Computed properties of Zn3InSnSe2 (R-3m)

Zn3InSnSe2 was modelled from Ni3InSnSe2 (R-3m; itself a constructed crystal) by replacing Ni by Zn.

The DFT code relaxed the cell in PBEsol, with the DFT code's soft PAW datasets, plane waves to 420 eV, Gaussian smearing of 0.1 eV. A copy was also relaxed with the hybrid HSE06, the machine-learned potential PET-OMat-S and r2SCAN.

Computing times, on virtual CPUs of a shared AMD EPYC server
Method | k-points | One run
PBEsol | 9×9×9 | 46 s on 1 CPU
r2SCAN | 9×9×9 | 53 s on 1 CPU
HSE06 | 7×7×7 | 72 s on 8 CPUs
PET-OMat-S | n/a | under 1 s on 1 CPU
One run is the wall time to compute the 7-atom cell from scratch, at fixed geometry with those k-points, plus any analysis of its bands, orbitals and charges, which differs between methods.

A machine-learned potential finds that this structure, once disturbed, distorts and gains at least 83 meV per atom. HSE06 tends to make a metal's bands too wide and its moments too large, so a GGA is often nearer to measurement. The density of states is a broadened average over interpolated bands, and can be 20% or more from the value at the Fermi level itself.

{"space_group": "R-3m (No. 166, hexagonal axes)", "abc_angstrom": [5.736, 5.736, 14.65], "angles": [90, 90, 120], "sites": [["Zn", "9d", 0, 0.5, 0.5], ["Se", "6c", 0, 0, 0.3047], ["In", "3a", 0, 0, 0], ["Sn", "3b", 0, 0, 0.5]]}

Property | PBEsol | HSE06 | PET-OMat-S | r2SCAN
Formation energy (eV/atom) | −0.080 | −0.099 | −0.074 | −0.090
Volume per atom (Å³) | 19.88 | 20.77 | 21.41 | 20.54
Bulk modulus (GPa) | 61 | n/a | 50 | n/a
Density of states at E_F (states/eV per atom) | 0.21 | 0.15 | n/a | 0.17
Shear modulus (GPa) | 25 | n/a | 13 | n/a
Debye temperature from elasticity (K) | 233 | n/a | 169 | n/a
Highest phonon at Γ (cm⁻¹) | 182 | n/a | 184 | n/a

It has no band gap in PBEsol. It has none in HSE06 either.

At 0 K, PBEsol finds it unstable, with imaginary vibration at the zone centre (down to 48i cm⁻¹).